Sc3VRu4 (R-3m)

The starting structure is a guess, made by putting other elements into another crystal's structure, and relaxing or resizing it with learned potentials.

How was it computed?
r2SCAN: meta-GGA DFT (VASP), gave the structure
PBEsol: plane-wave DFT (VASP), relaxed for itself
PET-OMat-S: machine-learned potential, relaxed for itself

Computing times, on virtual CPUs of a shared Intel Xeon server
Method | k-points | One run
r2SCAN (VASP) | 10×10×10 | not given
r2SCAN (GPAW) | 10×10×10 | 41 min on 8 CPUs
PBEsol (VASP) | 10×10×10 | not given
OFR2 (VASP) | 10×10×10 | not given
rSCAN (VASP) | 10×10×10 | not given
PET-OMat-S | n/a | under 1 s on 1 CPU
One run is the wall time to compute the 8-atom cell from scratch, at fixed geometry with those k-points, plus any analysis of its bands, orbitals and charges, which differs between methods.

The density of states is a broadened average over interpolated bands, and can be 20% or more from the value at the Fermi level itself.

What does the calculation predict?
Formation energy (eV/atom): r2SCAN gives −0.562, PBEsol gives −0.474, PET-OMat-S gives −0.482
Volume per atom (Å³): r2SCAN gives 15.53, PBEsol gives 15.12, PET-OMat-S gives 15.72
Bulk modulus (GPa): PET-OMat-S gives 159
Density of states at E_F (states/eV per atom): r2SCAN gives 0.53, PBEsol gives 0.57

It has no band gap in r2SCAN.

What is known of its stability?
At 0 K, PET-OMat-S finds no imaginary vibration in a supercell of 32 atoms.

Where are the atoms?
The crystal is trigonal (R-3m). Its primitive cell in POSCAR format:
Sc3VRu4
1.0
2.2222 -3.8489 0
2.2222 3.8489 0
-2.2222 1.283 7.2611
Sc V Ru
3 1 4
Direct
0 0 0
0.4995 0.2497 0.7492
0.5005 0.7503 0.2508
0 0.5 0.5
0.2598 0.1299 0.3897
0.7402 0.8701 0.6103
0.7615 0.3807 0.1422
0.2385 0.6193 0.8578